Crystal record: Sc2AgP2O (C2/m)

Sc2AgP2O was modelled from La2AgP2O (C2/m; itself a constructed crystal) by replacing La by Sc.

The geometry is from r2SCAN (our DFT code, 500 eV cutoff) under symmetry constraints. Values from PBEsol (our DFT code) and the machine-learned potential MACE-MPA-0 follow a separate relaxation.

Computing times, on virtual CPUs of a shared AMD EPYC server
Method | k-points | One run
r2SCAN (our DFT code) | 7×7×7 | 2.6 min on 1 CPU
r2SCAN (VASP) | 7×7×7 | not given
PBEsol (our DFT code) | 7×7×7 | 66 s on 1 CPU
r2SCAN+D3(BJ)-ATM (our DFT code) | 7×7×7 | 92 s on 1 CPU
HSE03 (our DFT code) | 4×4×4 | 1.7 min on 2 CPUs
HSE06 (our DFT code) | 7×7×7 | 2.6 min on 12 CPUs
MACE-MPA-0 | n/a | under 1 s on 1 CPU
One run is the wall time to compute the 12-atom cell from scratch, at fixed geometry with those k-points, plus any analysis of its bands, orbitals and charges, which differs between methods.

The formation energy's elemental references include orthorhombic P. The density of states is a broadened average over interpolated bands, and can be 20% or more from the value at the Fermi level itself.

data_Sc2AgP2O
_symmetry_space_group_name_H-M 'C2/m'
_symmetry_Int_Tables_number 12
_cell_length_a 14.231
_cell_length_b 3.857
_cell_length_c 9.786
_cell_angle_alpha 90
_cell_angle_beta 133.28
_cell_angle_gamma 90
loop_
_atom_site_label
_atom_site_fract_x
_atom_site_fract_y
_atom_site_fract_z
O1 0.3361 0 0.6262
P1 0.9135 0 0.0484
P2 0.0989 0 0.5585
Ag1 0.7472 0 0.1039
Sc1 0.1833 0 0.3127
Sc2 0.4899 0 0.3025

Formation energy (eV/atom): r2SCAN gives −1.669, PBEsol gives −1.580, MACE-MPA-0 gives −1.547
Volume per atom (Å³): r2SCAN gives 16.29, PBEsol gives 15.64, MACE-MPA-0 gives 16.28
Bulk modulus (GPa): PBEsol gives 105, MACE-MPA-0 gives 86
Density of states within 0.4 eV of E_F (states/eV per atom): r2SCAN gives 0.08, PBEsol gives 0.12
Shear modulus (GPa): PBEsol gives 43, MACE-MPA-0 gives 39
Debye temperature from elasticity (K): PBEsol gives 396, MACE-MPA-0 gives 377

It has no band gap in r2SCAN, and the states at the Fermi level are mainly Sc d and P p. It has none in HSE06 either.

At 0 K, PBEsol finds no imaginary vibration at the zone centre.